Relaxed structures: amorphous Hf49Ti29Al22 oxide

A learned potential made each cell by melting and quenching, and DFT then relaxed it at 0 K.

A cell of the glass, with its volume free (Al8Hf17O66Ti10), relaxed in r2SCAN+rVV10:
101
Lattice="10.4683 0 0 0 10.4683 0 0 0 10.4683" pbc="T T T"
O 9.736 10.282 0.046
O 9.972 2.313 0.106
Hf 8.893 4.028 0.371
Ti 5.708 4.73 0.521
Hf 3.367 7.361 0.632
Hf 3.747 0.176 0.685
O 6.954 3.407 0.797
Al 0.178 0.988 0.972
O 1.813 0.479 1.06
O 2.079 3.38 1.121
Hf 6.39 7.946 1.071
O 8.479 8.249 1.312
O 4.507 2.001 1.353
O 9.266 5.766 1.442
Ti 10.397 7.168 1.522
Hf 6.602 1.432 1.657
O 4.415 4.621 1.862
O 6.712 5.934 1.878
O 1.749 6.69 1.918
O 3.097 9.133 2.045
O 5.499 10.176 1.982
O 4.739 7.437 2.341
Ti 3.254 2.906 2.393
O 9.171 3.54 2.406
O 8.125 0.398 2.532
O 0.07 8.842 2.465
O 0.139 1.19 2.728
Ti 8.655 9.271 2.936
Al 5.07 5.838 3.065
Hf 1.552 10.111 3.106
Hf 8.322 5.251 3.311
O 6.911 8.496 3.275
O 2.866 1.227 3.431
O 6.59 2.536 3.354
O 1.467 4.061 3.55
O 10.24 6.329 3.598
Hf 4.621 9.22 3.631
Ti 1.726 5.817 3.663
Hf 10.327 2.744 3.959
O 6.265 5.077 4.133
O 3.599 5.934 4.139
O 3.996 3.182 4.203
O 2.79 8.973 4.507
Ti 5.733 3.383 4.608
O 9.135 8.765 4.747
O 8.962 4.06 4.832
O 8.142 6.557 4.91
O 4.939 0.423 5.025
O 0.727 10.332 4.975
O 5.234 7.875 5.115
Ti 7.119 8.052 5.222
O 9.259 1.633 5.278
Ti 3.277 1.489 5.406
O 1.529 6.576 5.359
O 1.498 2.33 5.53
Hf 10.035 7.049 5.644
O 7.361 9.864 5.752
Al 1.805 9.331 6.003
O 6.38 2.488 6.085
Hf 3.72 6.675 6.132
Al 6.256 0.672 6.35
Hf 9.423 10.327 6.265
Hf 8.326 3.03 6.589
O 2.865 0.135 6.704
O 4.993 5.117 6.698
O 0.254 8.674 6.729
O 3.805 2.618 6.779
O 10.303 3.759 7.135
O 7.754 4.925 7.114
O 7.272 7.57 7.072
O 2.586 8.113 7.127
O 7.886 1.135 7.327
Ti 1.097 2.513 7.324
O 2.613 5.511 7.474
O 10.101 6.349 7.566
O 0.054 1.086 7.74
O 5.713 10.074 7.719
Ti 3.815 4.074 7.855
O 4.846 7.424 7.862
Al 7.061 8.997 8.099
Hf 6.341 5.976 8.164
Al 9.226 4.955 8.296
Hf 3.874 9.335 8.314
O 8.755 9.561 8.309
Hf 1.383 6.924 8.565
O 2.195 3.275 8.728
O 8.532 3.169 8.76
Hf 8.779 1.154 9.198
O 5.124 4.314 9.18
O 3.563 0.544 9.284
O 7.816 5.465 9.586
O 2.421 8.366 9.616
O 0.021 4.811 9.679
O 7.252 8.239 9.69
O 2.419 5.829 10.02
Al 9.037 8.739 9.993
Al 1.632 4.216 10.125
O 10.42 7.575 10.131
O 7.164 0.883 10.301
O 5.256 6.502 10.422
O 4.712 8.892 10.41

A cell of the glass, with its volume free (Al8Hf17O66Ti10), relaxed in r2SCAN+rVV10:
101
Lattice="10.6498 0 0 0 10.6498 0 0 0 10.6498" pbc="T T T"
O 4.376 4.324 0.025
Ti 5.038 9.1 0.182
Hf 2.453 0.959 0.421
O 6.501 2.074 0.362
O 8.467 5.009 0.374
O 6.84 9.803 0.574
O 0.676 1.879 0.659
O 0.26 6.555 0.745
O 9.122 0.25 0.81
Ti 2.267 6.804 0.834
O 4.003 7.687 1.001
Al 9.762 1.822 1.431
O 3.827 2.129 1.389
Al 4.048 3.922 1.802
Hf 8.429 9.245 1.814
O 4.504 10.066 1.803
Hf 9.606 5.618 1.913
O 5.936 4.211 2.014
Al 6.689 2.581 2.071
O 2.637 5.048 2.112
O 2.132 0.205 2.3
O 8.24 7.163 2.25
O 8.385 2.487 2.361
O 0.018 3.925 2.401
O 2.031 7.711 2.599
O 10.437 9.3 2.864
Hf 3.886 8.446 2.957
Hf 6.843 5.787 3.115
Hf 3.991 1.081 3.196
O 10.379 1.509 3.186
O 5.552 7.394 3.349
O 7.856 10.191 3.342
O 6.058 1.561 3.401
Ti 1.357 4.724 3.539
O 8.479 4.746 3.463
O 3.872 3.2 3.582
O 0.252 6.21 3.552
Ti 0.876 0.263 3.739
Al 9.493 3.158 3.789
Ti 0.591 8.088 3.909
Al 7.524 0.929 4.308
O 4.396 10.012 4.266
O 2.357 1.164 4.518
O 5.55 5.04 4.451
O 1.762 9.246 4.682
O 0.301 3.664 4.893
O 8.358 2.367 5.011
O 2.569 5.011 4.958
O 3.544 7.534 4.962
O 7.427 6.771 5.181
Ti 4.199 3.95 5.26
O 9.889 8.415 5.398
Hf 5.419 6.833 5.457
O 0.215 0.48 5.69
O 7.779 0.015 5.945
Hf 3.533 9.417 5.951
O 5.837 3.106 6.066
Al 1.907 1.461 6.22
O 8.931 4.847 6.19
O 3.452 2.514 6.277
O 0.613 6.296 6.262
Hf 9.058 6.864 6.379
Ti 2.51 6.287 6.497
O 4.356 5.594 6.614
O 5.416 8.554 6.554
O 5.004 0.377 6.799
Hf 7.725 3.337 6.75
Hf 9.7 10.02 6.808
Hf 0.235 4.254 6.901
Ti 6.459 9.973 7.005
O 2.434 10.634 7.103
Al 4.963 2.114 7.246
O 1.023 2.417 7.359
O 2.816 7.966 7.373
O 8.093 8.309 7.547
O 2.143 4.867 7.653
O 9.373 3.061 7.861
O 0.198 8.797 8.079
O 6.673 2.041 8.328
O 9.621 6.097 8.406
O 9.332 0.501 8.494
O 4.518 3.339 8.461
O 7.327 4.567 8.56
Hf 2.148 9.387 8.73
O 6.807 10.061 8.781
Hf 0.169 1.991 9.208
Al 7.403 8.396 9.241
Ti 2.948 4.149 9.278
O 0.271 4.121 9.361
Ti 9.107 4.394 9.444
O 1.211 0.254 9.537
Hf 10.449 7.476 9.612
O 2.374 2.532 9.7
Hf 6.011 3.587 9.733
O 5.865 7.818 9.779
O 3.731 10.11 9.9
Hf 7.793 0.788 9.962
O 2.437 5.732 10.096
O 9.044 2.503 10.307
O 1.644 8.197 10.265
O 8.821 8.308 10.299

A cell of the glass, with its volume free (Al8Hf17O66Ti10), relaxed in r2SCAN+rVV10:
101
Lattice="10.4814 0 0 0 10.4814 0 0 0 10.4814" pbc="T T T"
O 2.293 2.201 0.098
O 3.742 5.07 0.165
Hf 5.4 9.391 0.334
O 8.945 4.23 0.901
O 9.288 9.564 0.918
O 7.342 1.895 0.96
O 4.847 2.505 1.031
Ti 2.027 0.698 1.24
O 3.237 9.719 1.214
O 10.071 1.642 1.326
O 9.175 6.984 1.31
O 1.92 7.429 1.277
O 6.331 7.768 1.282
Hf 2.972 3.7 1.413
O 1.28 4.63 1.399
O 6.281 5.337 1.688
Ti 8.688 2.784 1.852
O 5.855 10.38 1.997
Hf 0.391 6.167 2.229
Ti 5.904 1.646 2.334
Ti 7.492 6.905 2.405
O 0.982 10.247 2.474
Al 9.756 9.202 2.622
O 2.122 2.1 2.706
Ti 2.351 8.569 2.778
O 6.987 3.239 3.034
O 4.022 4.312 3.099
Al 5.819 4.69 3.31
O 0.561 8.034 3.294
O 8.176 8.402 3.283
O 9.474 5.37 3.396
O 3.464 7.274 3.416
O 4.511 1.653 3.581
O 9.266 0.039 3.734
Hf 0.387 1.327 3.798
O 9.36 2.731 3.779
O 6.538 6.258 3.918
O 1.566 5.518 4.021
O 2.991 9.738 4.131
O 6.848 0.946 4.39
Al 7.731 9.826 4.403
Hf 3.209 2.996 4.588
O 6.01 9.033 4.585
Hf 4.802 0.105 4.947
Hf 10.471 4.576 4.908
Ti 3.1 6.289 4.899
Hf 7.534 2.755 5.002
O 1.19 2.91 4.968
O 5.8 3.923 4.994
O 0.915 0.245 5.451
O 8.586 6.673 5.552
Hf 6.699 7.428 5.672
Al 2.038 9.318 5.692
O 3.449 4.56 5.877
O 4.688 6.826 5.887
O 2.212 7.501 5.948
O 3.776 1.73 5.978
O 8.919 3.937 6.079
O 8.021 9.267 6.101
O 3.632 9.633 6.468
O 8.975 1.368 6.607
O 0.256 5.73 6.666
O 5.735 0.435 6.88
O 6.849 2.959 6.956
Hf 5.281 4.311 6.978
O 6.812 5.673 7.017
Ti 8.672 5.711 7.017
O 0.883 9.028 7.21
Hf 0.132 0.421 7.405
O 6.031 8.329 7.522
Hf 4.118 7.834 7.629
Ti 0.564 7.257 7.693
Hf 7.271 10.046 7.804
Hf 3.942 0.818 7.886
O 1.9 1.335 7.924
Ti 8.449 2.659 7.878
O 9.173 7.258 8.036
O 4.535 5.731 8.331
O 4.65 2.784 8.428
O 8.927 4.323 8.572
O 2.338 6.942 8.593
O 1.759 4.177 8.713
O 3.361 9.503 8.792
O 9.298 10.002 8.799
O 7.43 1.543 8.918
O 10.176 1.88 9.033
Al 1.367 2.578 9.1
Al 2.95 5.313 9.068
O 0.344 7.786 9.612
O 5.119 0.592 9.651
O 7.063 9.199 9.684
O 6.433 4.142 9.759
O 7.524 6.424 9.847
Ti 5.865 2.346 9.868
Al 8.074 4.774 10.007
O 4.391 7.726 10.044
Hf 8.816 8.071 10.007
Hf 2.17 8.508 10.097
O 1.112 10.347 10.308
Al 9.839 0.481 10.373
Hf 5.574 6.083 10.462

A cell of the glass, with its volume free (Al8Hf17O66Ti10), relaxed in r2SCAN+rVV10:
101
Lattice="10.6313 0 0 0 10.6313 0 0 0 10.6313" pbc="T T T"
Hf 8.719 7.147 0.143
O 7.38 2.836 0.212
O 9.392 0.474 0.528
Ti 0.562 4.181 0.552
O 7.543 5.439 0.597
O 6.697 0.114 0.668
O 3.818 0.822 0.802
O 1.888 2.387 0.755
O 10.202 5.646 0.836
O 4.594 6.389 0.771
Ti 1.675 8.728 0.758
O 4.481 3.884 1.03
O 4.113 8.895 1.016
O 9.923 2.927 1.403
Hf 7.887 1.466 1.615
Hf 0.418 1.1 1.657
Hf 6.364 4.242 1.831
O 2.032 7.297 1.785
O 8.569 8.061 1.899
Hf 5.307 10.437 1.931
Hf 3.62 2.397 2.062
O 5.755 2.1 2.277
O 1.309 9.907 2.254
O 1.003 4.124 2.603
Hf 4.237 7.318 2.569
O 5.893 8.487 2.741
O 7.901 3.43 2.838
O 9.511 1.055 3.019
Ti 9.62 4.08 3.061
O 3.328 5.627 3.072
O 7.239 10.544 3.233
O 5.714 5.366 3.331
Hf 1.374 5.998 3.258
Ti 7.62 8.606 3.279
O 1.657 1.506 3.354
O 4.048 0.671 3.507
O 9.934 5.928 3.634
O 3.312 8.842 3.583
Al 2.391 10.416 3.602
O 3.525 3.141 3.974
Al 8.66 0.31 4.308
O 9.189 9.274 4.512
O 10.042 3.309 4.557
O 7.672 7.292 4.597
O 1.155 7.538 4.618
Hf 1.374 3.013 4.812
Hf 4.239 4.93 4.8
O 1.949 4.921 4.967
Hf 9.82 7.438 5.075
Ti 4.371 1.723 5.17
O 4.071 7.049 5.179
Al 2.681 8.307 5.172
O 2.017 10.047 5.324
O 7.967 1.107 5.638
O 5.383 3.106 5.674
Al 7.289 6.359 6.035
O 2.844 2.251 6.158
O 5.828 5.455 6.21
O 8.941 5.796 6.188
O 4.368 0.236 6.34
O 0.483 1.593 6.348
O 3.653 4.902 6.947
O 10.493 7.541 7.02
O 2.826 8.109 6.994
Hf 2.165 0.49 7.051
O 0.508 4.101 7.061
Hf 4.681 6.986 7.2
O 6.742 7.516 7.252
Hf 7.658 1.413 7.463
Ti 10.163 5.762 7.603
Ti 5.274 3.764 7.66
O 8.634 3.193 7.792
Ti 10.46 2.474 7.853
Al 5.035 0.106 8.017
O 5.74 1.938 7.954
O 0.894 9.769 8.074
O 6.804 10.326 8.1
Ti 1.533 7.996 8.242
Hf 2.218 4.279 8.29
O 9.43 0.892 8.352
O 1.276 6.108 8.354
O 4.959 8.79 8.446
O 1.612 2.153 8.634
O 6.537 4.538 8.612
Al 6.942 8.643 8.631
O 3.446 0.449 8.729
O 9.033 5.99 8.999
O 4.25 6.283 9.035
O 4.019 3.636 9.074
O 8.635 8.679 9.26
O 10.342 3.67 9.564
Hf 10.048 10.064 9.587
Hf 8.212 4.148 9.659
O 2.569 8.231 9.746
Al 2.574 1.197 10.101
O 6.547 7.798 10.191
Ti 4.683 7.858 10.178
O 2.175 4.807 10.326
Al 3.963 5.011 10.395
O 1.233 0.049 10.529
O 0.065 8.273 10.603

A cell of the glass, with its volume free (Al8Hf17O66Ti10), relaxed in r2SCAN+rVV10:
101
Lattice="10.5468 0 0 0 10.5468 0 0 0 10.5468" pbc="T T T"
Hf 3.206 3.978 0.253
Hf 5.627 7.182 0.309
Ti 1.15 0.772 0.394
O 7.084 3.243 0.496
O 2.018 5.671 0.479
O 2.633 10.036 0.454
O 8.101 0.47 0.601
O 8.399 7.073 0.577
O 4.85 5.271 0.857
O 10.468 2.177 0.996
Ti 3.763 1.081 1.351
Al 1.373 8.621 1.405
O 4.382 2.822 1.509
O 9.903 4.849 1.488
O 0.246 9.972 1.566
Ti 1.008 5.448 1.976
O 1.887 3.74 2.075
O 5.715 7.912 2.135
Hf 5.929 4.075 2.172
O 0.4 7.245 2.215
Hf 8.942 10.467 2.215
O 2.016 1.145 2.371
O 4.746 0.219 2.503
Hf 8.862 6.75 2.492
Ti 0.718 2.303 2.695
O 2.615 8.457 2.733
O 7.428 5.223 2.782
O 8.456 8.643 2.806
O 9.605 1.53 3.344
Hf 4.592 8.979 3.286
O 6.332 2.582 3.548
O 2.088 5.709 3.545
O 7.708 0.141 3.898
O 4.728 4.62 3.914
Al 2.292 7.344 4.058
Al 7.909 1.886 4.174
O 9.86 5.737 4.183
O 0.949 3.085 4.441
O 8.611 3.541 4.384
O 7.57 6.987 4.521
Al 7.967 5.248 4.628
O 4.046 7.166 4.589
O 3.609 2.401 4.67
Hf 2.651 4.195 4.719
Ti 7.615 8.879 4.668
O 5.79 9.025 4.858
O 9.784 8.579 5.073
Ti 5.39 3.006 5.205
O 3.399 9.933 5.205
Al 5.147 5.867 5.323
Ti 10.083 3.942 5.362
O 1.696 7.569 5.649
O 6.515 4.705 5.682
O 7.083 1.968 5.81
O 1.077 4.977 6.135
Hf 10.396 6.918 6.206
Hf 2.947 1.016 6.265
O 3.981 4.688 6.253
O 8.937 5.245 6.319
Hf 4.062 8.401 6.346
O 0.901 0.618 6.363
O 7.887 9.384 6.432
Ti 9.987 9.8 6.438
O 5.624 6.983 6.685
O 4.697 2.268 6.842
O 9.661 2.824 6.766
O 2.117 2.925 7.275
Ti 7.861 2.011 7.448
O 0.002 8.594 7.546
O 5.179 9.559 7.52
O 9.181 0.549 7.571
O 8.467 7.16 7.621
Al 3.8 3.596 7.729
Hf 7.374 5.409 7.727
Al 1.238 4.582 7.908
O 2.986 0.416 8.126
Hf 0.357 1.782 8.058
O 3.021 8.215 8.055
Hf 6.86 8.519 8.052
O 6.966 3.445 8.234
O 0.538 6.246 8.247
O 6.936 0.932 8.706
O 2.841 4.959 8.712
O 6.424 6.575 9.067
O 9.028 2.125 9.225
O 0.442 3.618 9.154
O 8.471 9.091 9.245
O 4.597 3.327 9.318
O 8.776 5.229 9.271
Hf 2.23 6.932 9.334
Hf 4.036 9.699 9.334
Hf 9.486 7.339 9.444
O 0.166 0.338 9.508
Al 8.678 0.303 9.487
Ti 6.069 2.239 9.781
O 5.878 8.943 9.851
O 4.878 0.861 10.334
O 0.8 7.965 10.301
Hf 9.264 3.689 10.42
O 3.734 7.736 10.443
O 2.397 2.088 10.478
